Relaxed structures from a DFT study of these cases:
- a 2-atom Pd cluster on bare α-Al2O3(0001)
- a single Pd adatom on bare α-Al2O3(0001)
- a 3-atom Pd cluster on bare α-Al2O3(0001)
- a 4-atom Pd cluster on bare α-Al2O3(0001)
- a 5-atom Pd cluster on bare α-Al2O3(0001)
- a 6-atom Pd cluster on bare α-Al2O3(0001)

They can include metastable forms and reference structures, such as a clean host or a free molecule. Learned potentials proposed many of the starting structures, and made any amorphous part.

A slab (Al56O84Pd6, net moment 2 μB), relaxed in PBEsol with the first 35 atoms held:
146
Lattice="12.5758 0 0 -6.2879 10.891 0 0 0 25.3" pbc="T T F"
Al 0.001 0 2
Al 8.085 1.556 2
Al 3.594 3.112 2
Al -0.897 4.668 2
Al 7.187 6.224 2
Al 2.696 7.78 2
Al -1.796 9.336 2
O 11.002 0.59 2.137
O 1.299 1.069 2.137
O 3.871 1.453 2.137
O 6.511 2.146 2.137
O 9.383 2.625 2.137
O -0.621 3.009 2.137
O 2.019 3.702 2.137
O 4.892 4.181 2.137
O 7.464 4.565 2.137
O -2.472 5.258 2.137
O 0.401 5.737 2.137
O 2.972 6.121 2.137
O 5.612 6.814 2.137
O -4.091 7.293 2.137
O -1.519 7.677 2.137
O 1.121 8.369 2.137
O 3.994 8.848 2.137
O 6.565 9.233 2.137
O -3.37 9.925 2.137
O -0.498 10.404 2.137
O 2.074 10.789 2.137
Al 5.39 1.038 3.002
Al 0.899 2.593 3.002
Al 8.984 4.149 3.002
Al 4.492 5.705 3.002
Al 0.001 7.261 3.002
Al -4.49 8.817 3.002
Al 3.594 10.373 3.002
Al 2.693 0.521 3.298
Al 10.78 2.072 3.294
Al 6.291 3.628 3.3
Al 1.796 5.188 3.291
Al -2.695 6.739 3.288
Al 5.389 8.303 3.297
Al 0.902 9.855 3.298
O 4.263 0.061 4.318
O 6.783 0.566 4.304
O 9.597 0.929 4.293
O -0.216 1.612 4.285
O 2.3 2.106 4.288
O 5.097 2.503 4.32
O 7.861 3.175 4.3
O 10.372 3.666 4.26
O 0.621 4.037 4.263
O 3.387 4.73 4.298
O 5.886 5.223 4.299
O 8.687 5.61 4.288
O -1.112 6.298 4.261
O 1.42 6.79 4.289
O 4.205 7.159 4.295
O 6.965 7.83 4.302
O -3.095 8.35 4.291
O -0.272 8.72 4.288
O 2.484 9.408 4.288
O 5.007 9.891 4.303
O -4.778 10.26 4.294
Al -0.899 4.663 5.11
Al 0.006 0.012 5.213
Al 8.092 1.553 5.207
Al 3.566 3.101 5.202
Al 7.183 6.203 5.208
Al 2.699 7.806 5.196
Al -1.775 9.328 5.193
Al -4.501 8.818 5.543
Al 5.391 1.049 5.622
Al 0.886 2.583 5.629
Al 8.976 4.133 5.625
Al 4.491 5.711 5.553
Al 0.017 7.267 5.616
Al 3.599 10.38 5.61
O -0.657 3.217 6.424
O -2.289 5.16 6.407
O 0.239 5.608 6.39
O -1.52 7.916 6.438
O 8.376 0.1 6.518
O 11.185 0.474 6.513
O 1.114 0.961 6.481
O 3.88 1.676 6.529
O 6.68 2.052 6.532
O 9.205 2.514 6.489
O 2.214 3.593 6.462
O 7.481 4.8 6.506
O 3.004 6.307 6.528
O 5.752 6.679 6.529
O 8.31 7.229 6.521
O 1.321 8.251 6.498
O 3.813 8.761 6.501
O 6.616 9.412 6.54
O -0.695 10.311 6.517
O 4.694 4.182 6.622
O -3.273 9.755 6.613
Al 1.756 5.172 7.403
Al -2.646 6.727 7.378
Al 10.799 2.091 7.507
Al 0.903 9.839 7.539
Al 2.665 0.559 7.572
Al 6.334 3.641 7.58
Al -0.91 4.662 7.631
Al 5.387 8.306 7.553
Al 0.011 0.058 7.835
Al 8.108 1.588 7.808
Al 3.547 3.108 7.838
Al 7.207 6.206 7.834
Al 2.681 7.792 7.808
Al -1.752 9.312 7.825
Al -4.465 8.85 8.307
Al 4.5 5.68 8.354
O -1.21 6.242 8.422
O 0.601 4.179 8.495
O -2.031 3.617 8.62
O 1.519 6.669 8.646
O 4.208 7.347 8.636
O 6.822 7.76 8.624
O 6.982 0.452 8.668
O 9.627 1.173 8.68
O -0.382 1.589 8.656
O 2.423 2.028 8.686
O 5.101 2.715 8.687
O 7.735 3.109 8.69
O 3.12 4.67 8.696
O 6.084 5.117 8.691
O 8.769 5.771 8.65
O -2.896 8.165 8.679
O -0.249 8.876 8.67
O 2.296 9.306 8.689
O 5.178 9.798 8.667
O -4.766 10.495 8.677
O -2.193 10.851 8.669
Al 5.396 1.046 8.761
Al 3.598 10.39 8.762
Al 0.887 2.609 9.275
Al 8.999 4.13 9.305
Al -0.047 7.25 9.262
Pd 1.583 5.37 10.417
Pd -2.71 6.566 10.388
Pd -0.954 4.516 10.457
Pd 0.889 3.252 11.645
Pd -0.357 6.716 11.64
Pd 9.452 4.442 11.704

A slab (Al56O84Pd6, net moment 2 μB), relaxed in rev-vdW-DF2 with the first 35 atoms held:
146
Lattice="12.5758 0 0 -6.2879 10.891 0 0 0 25.3" pbc="T T F"
Al 0.001 0 2
Al 8.085 1.556 2
Al 3.594 3.112 2
Al -0.897 4.668 2
Al 7.187 6.224 2
Al 2.696 7.78 2
Al -1.796 9.336 2
O 11.002 0.59 2.137
O 1.299 1.069 2.137
O 3.871 1.453 2.137
O 6.511 2.146 2.137
O 9.383 2.625 2.137
O -0.621 3.009 2.137
O 2.019 3.702 2.137
O 4.892 4.181 2.137
O 7.464 4.565 2.137
O -2.472 5.258 2.137
O 0.401 5.737 2.137
O 2.972 6.121 2.137
O 5.612 6.814 2.137
O -4.091 7.293 2.137
O -1.519 7.677 2.137
O 1.121 8.369 2.137
O 3.994 8.848 2.137
O 6.565 9.233 2.137
O -3.37 9.925 2.137
O -0.498 10.404 2.137
O 2.074 10.789 2.137
Al 5.39 1.038 3.002
Al 0.899 2.593 3.002
Al 8.984 4.149 3.002
Al 4.492 5.705 3.002
Al 0.001 7.261 3.002
Al -4.49 8.817 3.002
Al 3.594 10.373 3.002
Al 2.694 0.522 3.307
Al 10.78 2.072 3.301
Al 6.289 3.628 3.308
Al 1.799 5.188 3.3
Al -2.695 6.74 3.296
Al 5.388 8.301 3.307
Al 0.902 9.855 3.305
O 4.262 0.055 4.325
O 6.785 0.559 4.31
O 9.597 0.929 4.301
O -0.217 1.614 4.293
O 2.303 2.11 4.299
O 5.099 2.492 4.315
O 7.862 3.174 4.308
O 10.373 3.667 4.272
O 0.619 4.04 4.276
O 3.382 4.733 4.305
O 5.887 5.221 4.304
O 8.686 5.612 4.299
O -1.115 6.296 4.273
O 1.414 6.789 4.294
O 4.208 7.158 4.304
O 6.97 7.837 4.305
O -3.093 8.349 4.303
O -0.274 8.719 4.297
O 2.484 9.403 4.3
O 5.008 9.891 4.314
O -4.777 10.264 4.306
Al -0.901 4.664 5.128
Al 0.005 0.016 5.221
Al 8.089 1.55 5.213
Al 3.584 3.11 5.21
Al 7.174 6.21 5.207
Al 2.7 7.792 5.201
Al -1.775 9.326 5.205
Al 5.386 1.042 5.636
Al 0.893 2.589 5.641
Al 8.974 4.135 5.636
Al 4.492 5.704 5.614
Al 0.014 7.268 5.628
Al -4.498 8.82 5.561
Al 3.598 10.376 5.628
O -2.292 5.159 6.435
O 0.233 5.616 6.422
O 8.372 0.099 6.533
O 11.184 0.477 6.527
O 1.112 0.966 6.5
O 3.872 1.66 6.54
O 6.68 2.045 6.535
O 9.206 2.514 6.506
O -0.65 3.218 6.452
O 2.213 3.603 6.487
O 7.471 4.796 6.52
O 2.98 6.322 6.53
O 5.779 6.695 6.524
O 8.316 7.231 6.54
O -1.522 7.91 6.463
O 1.313 8.258 6.515
O 3.816 8.751 6.522
O -0.696 10.306 6.53
O 4.701 4.114 6.576
O 6.616 9.413 6.562
O -3.27 9.762 6.631
Al 1.762 5.183 7.421
Al -2.648 6.724 7.409
Al 10.794 2.092 7.524
Al 5.386 8.299 7.547
Al 0.899 9.842 7.548
Al 2.667 0.561 7.582
Al 6.312 3.634 7.558
Al -0.906 4.663 7.668
Al 0.003 0.06 7.85
Al 8.1 1.584 7.82
Al 3.56 3.112 7.832
Al 7.198 6.208 7.825
Al 2.676 7.787 7.813
Al -1.756 9.318 7.843
Al -4.477 8.85 8.368
O 0.609 4.192 8.543
O -1.22 6.233 8.485
O -2.037 3.618 8.649
O 6.973 0.456 8.694
O 9.618 1.168 8.706
O -0.386 1.59 8.679
O 2.43 2.038 8.698
O 5.099 2.716 8.712
O 7.716 3.109 8.69
O 3.14 4.66 8.744
O 6.088 5.115 8.724
O 8.755 5.77 8.667
O 1.525 6.668 8.682
O 4.198 7.367 8.693
O 6.81 7.75 8.653
O -2.902 8.173 8.709
O -0.253 8.88 8.69
O 2.298 9.304 8.708
O 5.171 9.796 8.687
O -4.772 10.502 8.703
O -2.191 10.854 8.703
Al 4.502 5.704 8.781
Al 5.391 1.049 8.858
Al 3.595 10.389 8.855
Al 0.891 2.605 9.286
Al 8.98 4.124 9.304
Al -0.042 7.26 9.282
Pd -0.978 4.544 10.549
Pd 1.594 5.378 10.518
Pd -2.784 6.605 10.47
Pd 0.871 3.192 11.688
Pd 9.36 4.418 11.73
Pd -0.363 6.801 11.685

A slab (Al56O84Pd6, net moment 2 μB), relaxed in PBEsol with the first 35 atoms held:
146
Lattice="12.5758 0 0 -6.2879 10.891 0 0 0 25.3" pbc="T T F"
Al 0.001 0 2
Al 8.085 1.556 2
Al 3.594 3.112 2
Al -0.897 4.668 2
Al 7.187 6.224 2
Al 2.696 7.78 2
Al -1.796 9.336 2
O 11.002 0.59 2.137
O 1.299 1.069 2.137
O 3.871 1.453 2.137
O 6.511 2.146 2.137
O 9.383 2.625 2.137
O -0.621 3.009 2.137
O 2.019 3.702 2.137
O 4.892 4.181 2.137
O 7.464 4.565 2.137
O -2.472 5.258 2.137
O 0.401 5.737 2.137
O 2.972 6.121 2.137
O 5.612 6.814 2.137
O -4.091 7.293 2.137
O -1.519 7.677 2.137
O 1.121 8.369 2.137
O 3.994 8.848 2.137
O 6.565 9.233 2.137
O -3.37 9.925 2.137
O -0.498 10.404 2.137
O 2.074 10.789 2.137
Al 5.39 1.038 3.002
Al 0.899 2.593 3.002
Al 8.984 4.149 3.002
Al 4.492 5.705 3.002
Al 0.001 7.261 3.002
Al -4.49 8.817 3.002
Al 3.594 10.373 3.002
Al 2.695 0.52 3.297
Al 10.781 2.073 3.293
Al 6.291 3.63 3.297
Al 1.797 5.188 3.292
Al -2.695 6.743 3.293
Al 5.391 8.298 3.296
Al 0.898 9.854 3.297
O 4.275 0.065 4.298
O 6.793 0.562 4.3
O 9.596 0.929 4.29
O -0.217 1.615 4.288
O 2.304 2.11 4.289
O 5.106 2.493 4.301
O 7.865 3.176 4.296
O 10.377 3.668 4.276
O 0.618 4.041 4.273
O 3.383 4.736 4.29
O 5.891 5.228 4.29
O 8.695 5.604 4.292
O -1.114 6.294 4.276
O 1.405 6.786 4.291
O 4.205 7.16 4.297
O 6.967 7.838 4.296
O -3.096 8.341 4.288
O -0.281 8.719 4.294
O 2.48 9.402 4.291
O 4.997 9.89 4.294
O -4.777 10.262 4.286
Al -0.897 4.665 5.134
Al 8.092 1.557 5.196
Al 3.591 3.114 5.192
Al 7.184 6.217 5.191
Al 2.692 7.788 5.192
Al -1.799 9.335 5.19
Al -6.28 10.888 5.189
Al 5.392 1.042 5.602
Al 0.901 2.58 5.619
Al 8.979 4.149 5.617
Al 4.497 5.706 5.586
Al -0.001 7.272 5.62
Al -4.494 8.821 5.589
Al 3.593 10.368 5.591
O 0.226 5.622 6.443
O 8.387 0.096 6.52
O 11.174 0.47 6.493
O 1.113 0.951 6.475
O 3.884 1.662 6.515
O 6.686 2.039 6.52
O 9.206 2.52 6.484
O -0.629 3.227 6.453
O 2.213 3.594 6.456
O 4.706 4.111 6.527
O 7.467 4.784 6.493
O -2.285 5.159 6.46
O 2.982 6.328 6.504
O 5.771 6.694 6.515
O 8.299 7.204 6.505
O -1.528 7.901 6.464
O 1.309 8.251 6.502
O 3.806 8.762 6.511
O 6.584 9.428 6.509
O -3.215 9.806 6.52
O -0.68 10.319 6.51
Al 10.802 2.064 7.448
Al 1.797 5.172 7.395
Al -2.689 6.749 7.442
Al 2.674 0.536 7.524
Al 6.303 3.638 7.523
Al 5.386 8.3 7.512
Al 0.894 9.843 7.52
Al -0.883 4.686 7.681
Al 0.011 0.025 7.79
Al 8.103 1.58 7.799
Al 3.559 3.105 7.801
Al 7.204 6.208 7.793
Al 2.663 7.772 7.8
Al -1.789 9.325 7.789
O -0.391 1.564 8.62
O -2.021 3.576 8.588
O 0.649 4.193 8.55
O -1.264 6.236 8.553
O -0.273 8.911 8.647
O 6.982 0.454 8.662
Al 5.39 1.041 8.706
O 9.631 1.166 8.66
O 2.424 2.017 8.655
O 5.105 2.714 8.663
O 7.716 3.104 8.679
O 3.154 4.655 8.651
O 6.09 5.109 8.681
Al 4.501 5.699 8.66
O 8.744 5.798 8.654
O 1.5 6.633 8.66
O 4.194 7.367 8.657
O 6.782 7.734 8.655
O -2.903 8.201 8.668
Al -4.49 8.819 8.675
O 2.28 9.289 8.686
O 5.178 9.787 8.65
Al 3.588 10.374 8.69
O -4.773 10.491 8.678
O -2.209 10.856 8.658
Al 8.993 4.162 9.097
Al 0.881 2.568 9.236
Al -0.029 7.318 9.243
Pd 1.046 5.229 10.393
Pd -1.46 3.56 10.643
Pd -1.799 6.058 10.707
Pd 0.928 2.963 11.647
Pd 0.274 7.258 11.747
Pd -0.531 4.907 12.654

A slab (Al56O84Pd6, net moment 2 μB), relaxed in rev-vdW-DF2 with the first 35 atoms held:
146
Lattice="12.5758 0 0 -6.2879 10.891 0 0 0 25.3" pbc="T T F"
Al 0.001 0 2
Al 8.085 1.556 2
Al 3.594 3.112 2
Al -0.897 4.668 2
Al 7.187 6.224 2
Al 2.696 7.78 2
Al -1.796 9.336 2
O 11.002 0.59 2.137
O 1.299 1.069 2.137
O 3.871 1.453 2.137
O 6.511 2.146 2.137
O 9.383 2.625 2.137
O -0.621 3.009 2.137
O 2.019 3.702 2.137
O 4.892 4.181 2.137
O 7.464 4.565 2.137
O -2.472 5.258 2.137
O 0.401 5.737 2.137
O 2.972 6.121 2.137
O 5.612 6.814 2.137
O -4.091 7.293 2.137
O -1.519 7.677 2.137
O 1.121 8.369 2.137
O 3.994 8.848 2.137
O 6.565 9.233 2.137
O -3.37 9.925 2.137
O -0.498 10.404 2.137
O 2.074 10.789 2.137
Al 5.39 1.038 3.002
Al 0.899 2.593 3.002
Al 8.984 4.149 3.002
Al 4.492 5.705 3.002
Al 0.001 7.261 3.002
Al -4.49 8.817 3.002
Al 3.594 10.373 3.002
Al 2.695 0.52 3.304
Al 10.781 2.073 3.3
Al 6.29 3.63 3.305
Al 1.798 5.187 3.3
Al -2.695 6.744 3.301
Al 5.391 8.298 3.305
Al 0.898 9.854 3.305
O 4.274 0.065 4.306
O 6.793 0.561 4.307
O 9.595 0.931 4.301
O -0.218 1.615 4.298
O 2.304 2.11 4.298
O 5.106 2.493 4.308
O 7.866 3.175 4.306
O 10.379 3.668 4.288
O 0.617 4.043 4.285
O 3.382 4.734 4.3
O 5.893 5.227 4.302
O 8.696 5.604 4.301
O -1.116 6.292 4.287
O 1.405 6.785 4.3
O 4.207 7.16 4.306
O 6.968 7.84 4.305
O -3.094 8.341 4.299
O -0.282 8.719 4.303
O 2.479 9.4 4.302
O 4.996 9.89 4.303
O -4.777 10.265 4.297
Al 8.089 1.556 5.206
Al 3.593 3.113 5.201
Al -0.897 4.666 5.151
Al 7.186 6.22 5.202
Al 2.694 7.785 5.201
Al -1.799 9.337 5.201
Al -6.283 10.888 5.2
Al 5.391 1.041 5.623
Al 0.901 2.58 5.633
Al 8.979 4.148 5.631
Al 4.499 5.705 5.611
Al -0.002 7.273 5.633
Al -4.493 8.822 5.614
Al 3.592 10.368 5.614
O 8.378 0.098 6.535
O 11.175 0.474 6.51
O 1.115 0.952 6.497
O 3.879 1.661 6.528
O 6.688 2.041 6.532
O 9.209 2.52 6.508
O -0.627 3.226 6.479
O 2.211 3.597 6.478
O 4.708 4.1 6.539
O 7.466 4.78 6.515
O -2.288 5.157 6.485
O 0.225 5.625 6.466
O 2.979 6.328 6.517
O 5.78 6.701 6.529
O 8.302 7.199 6.521
O -1.529 7.897 6.487
O 1.307 8.255 6.521
O 3.808 8.755 6.527
O 6.576 9.431 6.526
O -3.208 9.813 6.535
O -0.679 10.315 6.523
Al 1.797 5.175 7.415
Al 2.678 0.535 7.537
Al 10.801 2.064 7.472
Al 6.297 3.635 7.534
Al -2.688 6.748 7.465
Al 5.387 8.3 7.525
Al 0.893 9.845 7.533
Al -0.882 4.685 7.711
Al 0.009 0.022 7.809
Al 8.099 1.575 7.816
Al 3.563 3.104 7.816
Al 7.201 6.212 7.81
Al 2.669 7.774 7.816
Al -1.789 9.328 7.807
O -0.39 1.561 8.649
O -2.024 3.58 8.627
O 0.648 4.195 8.588
O -1.262 6.233 8.591
O 6.977 0.456 8.694
O 9.625 1.161 8.694
O 2.428 2.017 8.676
O 5.103 2.709 8.695
O 7.709 3.099 8.701
O 3.162 4.653 8.683
O 6.085 5.112 8.708
O 8.739 5.796 8.682
O 1.506 6.64 8.68
O 4.195 7.364 8.691
O 6.785 7.736 8.69
O -2.905 8.207 8.702
O -0.274 8.911 8.669
O 2.286 9.291 8.713
O 5.175 9.788 8.684
O -4.774 10.486 8.707
O -2.204 10.856 8.692
Al 5.389 1.04 8.827
Al 4.499 5.701 8.806
Al -4.49 8.818 8.811
Al 3.59 10.376 8.819
Al 8.982 4.158 9.123
Al 0.886 2.565 9.261
Al -0.024 7.318 9.267
Pd 1.099 5.241 10.459
Pd -1.489 3.565 10.72
Pd -1.826 6.095 10.784
Pd 0.946 2.937 11.69
Pd 0.289 7.319 11.782
Pd -0.505 4.929 12.732
